Relaxed structures: F-43m ZnTe(110) on Fm-3m YN(100)

4 cells of ZnTe(110) on 9 of YN(100), with [1-11] along [011]; the film is strained by +4.3% and −1.7% in the plane and −1.0% along its normal. The learned potential PET-MAD placed the film on the substrate, for up to three pairs of terminations. DFT then relaxed up to 6 Å on each side of the interface, with the rest of the substrate held and the rest of the film rigid, and the same atoms of each slab alone.

The interface (90 N, 36 Te, 90 Y and 36 Zn atoms), relaxed in r2SCAN+rVV10:
252
Lattice="-10.3662 0 0 -3.4554 -10.3662 0 0 0 56" pbc="T T F"
Y -12.094 -8.64 7.046
Y -8.639 -8.64 7.046
Y -5.183 -8.64 7.046
Y -8.639 -5.185 7.046
Y -5.183 -5.185 7.046
Y -1.728 -5.185 7.046
Y -8.639 -1.73 7.046
Y -5.183 -1.73 7.046
Y -1.728 -1.73 7.046
N -10.371 -6.914 7.083
N -6.915 -6.914 7.083
N -3.46 -6.914 7.083
N -10.371 -3.459 7.083
N -6.915 -3.459 7.083
N -3.46 -3.459 7.083
N -6.915 -0.003 7.083
N -3.46 -0.003 7.083
N -0.005 -0.003 7.083
N -12.099 -8.639 9.41
N -8.643 -8.639 9.41
N -5.188 -8.639 9.41
Y -10.363 -6.91 9.428
Y -6.907 -6.91 9.428
Y -3.452 -6.91 9.428
N -8.643 -5.184 9.41
N -5.188 -5.184 9.41
N -1.733 -5.184 9.41
Y -10.363 -3.455 9.428
Y -6.907 -3.455 9.428
Y -3.452 -3.455 9.428
N -8.643 -1.728 9.41
N -5.188 -1.728 9.41
N -1.733 -1.728 9.41
Y -10.363 0 9.428
Y -6.908 0 9.428
Y -3.452 0 9.428
Y -12.094 -8.639 11.88
Y -8.639 -8.639 11.88
Y -5.183 -8.639 11.88
N -10.366 -6.911 11.88
N -6.911 -6.911 11.88
N -3.455 -6.911 11.88
Y -8.639 -5.183 11.88
Y -5.183 -5.183 11.88
Y -1.728 -5.183 11.88
N -10.366 -3.455 11.88
N -6.911 -3.455 11.88
N -3.455 -3.455 11.88
Y -8.639 -1.728 11.88
Y -5.183 -1.728 11.88
Y -1.728 -1.728 11.88
N -6.911 0 11.88
N -3.455 0 11.88
N 0 0 11.88
N -12.094 -8.639 14.324
N -8.639 -8.639 14.324
N -5.183 -8.639 14.324
Y -10.366 -6.911 14.324
Y -6.911 -6.911 14.324
Y -3.455 -6.911 14.324
N -8.639 -5.183 14.324
N -5.183 -5.183 14.324
N -1.728 -5.183 14.324
Y -10.366 -3.455 14.324
Y -6.911 -3.455 14.324
Y -3.455 -3.455 14.324
N -8.639 -1.728 14.324
N -5.183 -1.728 14.324
N -1.728 -1.728 14.324
Y -6.911 0 14.324
Y -3.455 0 14.324
Y 0 0 14.324
Y -12.094 -8.639 16.767
Y -8.639 -8.639 16.767
Y -5.183 -8.639 16.767
N -10.366 -6.911 16.767
N -6.911 -6.911 16.767
N -3.455 -6.911 16.767
Y -8.639 -5.183 16.767
Y -5.183 -5.183 16.767
Y -1.728 -5.183 16.767
N -10.366 -3.455 16.767
N -6.911 -3.455 16.767
N -3.455 -3.455 16.767
Y -8.639 -1.728 16.767
Y -5.183 -1.728 16.767
Y -1.728 -1.728 16.767
N -6.911 0 16.767
N -3.455 0 16.767
N 0 0 16.767
N -12.094 -8.639 19.21
N -8.639 -8.639 19.21
N -5.183 -8.639 19.21
Y -10.366 -6.911 19.21
Y -6.911 -6.911 19.21
Y -3.455 -6.911 19.21
N -8.639 -5.183 19.21
N -5.183 -5.183 19.21
N -1.728 -5.183 19.21
Y -10.366 -3.455 19.21
Y -6.911 -3.455 19.21
Y -3.455 -3.455 19.21
N -8.639 -1.728 19.21
N -5.183 -1.728 19.21
N -1.728 -1.728 19.21
Y -6.911 0 19.21
Y -3.455 0 19.21
Y 0 0 19.21
Y -12.094 -8.639 21.654
Y -8.639 -8.639 21.654
Y -5.183 -8.639 21.654
N -10.366 -6.911 21.654
N -6.911 -6.911 21.654
N -3.455 -6.911 21.654
Y -8.639 -5.183 21.654
Y -5.183 -5.183 21.654
Y -1.728 -5.183 21.654
N -10.366 -3.455 21.654
N -6.911 -3.455 21.654
N -3.455 -3.455 21.654
Y -8.639 -1.728 21.654
Y -5.183 -1.728 21.654
Y -1.728 -1.728 21.654
N -6.911 0 21.654
N -3.455 0 21.654
N 0 0 21.654
N -12.094 -8.639 24.097
N -8.639 -8.639 24.097
N -5.183 -8.639 24.097
Y -10.366 -6.911 24.097
Y -6.911 -6.911 24.097
Y -3.455 -6.911 24.097
N -8.639 -5.183 24.097
N -5.183 -5.183 24.097
N -1.728 -5.183 24.097
Y -10.366 -3.455 24.097
Y -6.911 -3.455 24.097
Y -3.455 -3.455 24.097
N -8.639 -1.728 24.097
N -5.183 -1.728 24.097
N -1.728 -1.728 24.097
Y -6.911 0 24.097
Y -3.455 0 24.097
Y 0 0 24.097
Y -12.095 -8.636 26.51
Y -8.646 -8.64 26.531
N -6.897 -6.888 26.52
Y -8.624 -5.184 26.523
Y -5.187 -5.188 26.535
N -6.905 -3.48 26.535
Y -8.65 -1.73 26.53
Y -5.17 -1.731 26.535
N -3.452 -10.358 26.595
N -10.377 -10.331 26.552
Y -5.179 -8.632 26.56
N -10.386 -6.948 26.566
N -3.432 -6.937 26.594
Y -1.731 -5.183 26.561
N -10.379 -3.436 26.572
N -3.432 -3.425 26.558
Y -1.739 -1.734 26.551
N -3.44 -0.026 26.576
N -8.571 -8.569 28.789
N -11.995 -5.231 28.813
N -5.149 -5.144 28.834
N -8.535 -1.724 28.751
N -5.154 -8.674 28.851
Y -10.327 -6.893 28.944
Y -6.917 -6.906 28.931
N -8.643 -5.189 28.875
Y -6.917 -3.449 28.923
N -5.184 -1.743 28.859
Y -3.481 -10.358 28.976
Y -6.962 -10.293 28.985
Y -3.49 -6.853 29.03
Y -10.303 -3.525 28.982
Y -3.514 -3.464 28.973
Y -6.881 -0.096 28.951
N -1.765 -1.693 29.151
N -12.132 -8.662 29.304
Zn -1.614 -1.86 31.161
Zn -12.004 -9.015 31.26
Te -9.437 -1.614 31.784
Te -9.417 -9.437 31.895
Te -2.659 -4.259 31.917
Te -5.991 -6.747 31.957
Zn -8.48 -7.101 32.434
Zn -5.11 -4.404 32.547
Te -12.944 -8.14 33.716
Te -2.587 -0.411 33.677
Zn -5.211 -8.291 33.975
Zn -12.216 -5.616 34.041
Te -9.593 -5.398 34
Zn -8.892 -2.785 34.013
Te -6.232 -2.758 34.101
Zn -5.175 -0.303 34.068
Zn -12.159 -9.357 35.994
Zn -1.862 -1.571 35.965
Te -9.528 -9.317 36.12
Zn -8.673 -6.785 36.092
Te -6.043 -6.817 36.05
Zn -5.267 -4.244 36.097
Te -2.642 -4.17 36.093
Te -9.603 -1.514 36.159
Te -12.999 -8.068 38.201
Zn -5.259 -8.105 38.202
Zn -12.17 -5.514 38.202
Te -9.544 -5.476 38.201
Zn -8.714 -2.922 38.202
Te -6.088 -2.885 38.201
Zn -5.259 -0.331 38.202
Te -2.633 -0.293 38.201
Zn -12.17 -9.401 40.332
Te -9.544 -9.363 40.331
Zn -8.714 -6.81 40.332
Te -6.088 -6.772 40.331
Zn -5.259 -4.218 40.332
Te -2.633 -4.18 40.331
Te -9.544 -1.589 40.331
Zn -1.804 -1.627 40.332
Te -12.999 -8.068 42.461
Zn -5.259 -8.105 42.462
Zn -12.17 -5.514 42.462
Te -9.544 -5.476 42.461
Zn -8.714 -2.922 42.462
Te -6.088 -2.885 42.461
Zn -5.259 -0.331 42.462
Te -2.633 -0.293 42.461
Zn -12.162 -9.412 44.564
Te -9.532 -9.374 44.6
Zn -8.707 -6.821 44.564
Te -6.077 -6.783 44.6
Zn -5.252 -4.229 44.564
Te -2.622 -4.191 44.6
Te -9.532 -1.6 44.6
Zn -1.796 -1.637 44.564
Te -13.003 -8.066 46.692
Te -9.547 -5.474 46.692
Te -6.092 -2.883 46.692
Te -2.636 -0.291 46.692
Zn -5.264 -8.1 46.781
Zn -12.175 -5.508 46.781
Zn -8.719 -2.917 46.781
Zn -5.264 -0.325 46.781
Zn -11.919 -9.803 48.279
Zn -8.463 -7.212 48.279
Zn -5.008 -4.62 48.279
Zn -1.553 -2.028 48.279
Te -9.461 -9.488 49.003
Te -6.006 -6.897 49.003
Te -2.551 -4.305 49.003
Te -9.461 -1.714 49.003

The strained slab of F-43m ZnTe(110) alone (36 Te and 36 Zn atoms), relaxed in r2SCAN+rVV10:
72
Lattice="-10.3662 0 0 -3.4554 -10.3662 0 0 0 30.72" pbc="T T F"
Te -9.428 -9.496 6.69
Te -5.974 -6.904 6.689
Te -2.519 -4.311 6.691
Te -9.429 -1.72 6.691
Zn -11.883 -9.812 7.412
Zn -8.43 -7.221 7.412
Zn -4.975 -4.63 7.413
Zn -1.519 -2.037 7.412
Zn -5.231 -8.108 8.911
Zn -12.142 -5.516 8.912
Zn -8.687 -2.925 8.912
Zn -5.231 -0.334 8.912
Te -12.97 -8.073 9
Te -9.515 -5.483 9
Te -6.06 -2.892 9.001
Te -2.603 -0.3 9
Zn -12.13 -9.42 11.128
Te -9.501 -9.383 11.091
Zn -8.675 -6.829 11.128
Te -6.045 -6.792 11.091
Zn -5.219 -4.238 11.128
Te -2.589 -4.2 11.091
Te -9.501 -1.609 11.091
Zn -1.764 -1.646 11.128
Te -12.967 -8.073 13.23
Zn -5.227 -8.111 13.23
Zn -12.137 -5.52 13.23
Te -9.512 -5.482 13.23
Zn -8.682 -2.928 13.23
Te -6.056 -2.89 13.23
Zn -5.227 -0.337 13.23
Te -2.601 -0.299 13.23
Zn -12.137 -9.407 15.36
Te -9.512 -9.369 15.36
Zn -8.682 -6.816 15.36
Te -6.056 -6.778 15.36
Zn -5.227 -4.224 15.36
Te -2.601 -4.186 15.36
Te -9.512 -1.595 15.36
Zn -1.771 -1.633 15.36
Te -12.967 -8.073 17.49
Zn -5.227 -8.111 17.49
Zn -12.137 -5.52 17.49
Te -9.512 -5.482 17.49
Zn -8.682 -2.928 17.49
Te -6.056 -2.89 17.49
Zn -5.227 -0.337 17.49
Te -2.601 -0.299 17.49
Zn -12.13 -9.418 19.592
Te -9.5 -9.38 19.629
Zn -8.675 -6.826 19.592
Te -6.045 -6.789 19.629
Zn -5.22 -4.235 19.592
Te -2.59 -4.197 19.629
Te -9.5 -1.606 19.629
Zn -1.764 -1.643 19.592
Te -12.97 -8.072 21.72
Te -9.515 -5.48 21.72
Te -6.06 -2.889 21.72
Te -2.604 -0.297 21.72
Zn -5.232 -8.106 21.809
Zn -12.142 -5.514 21.809
Zn -8.687 -2.923 21.809
Zn -5.232 -0.331 21.809
Zn -11.887 -9.809 23.308
Zn -8.431 -7.217 23.308
Zn -4.976 -4.626 23.308
Zn -1.52 -2.034 23.308
Te -9.429 -9.494 24.031
Te -5.974 -6.902 24.031
Te -2.518 -4.311 24.031
Te -9.429 -1.719 24.031
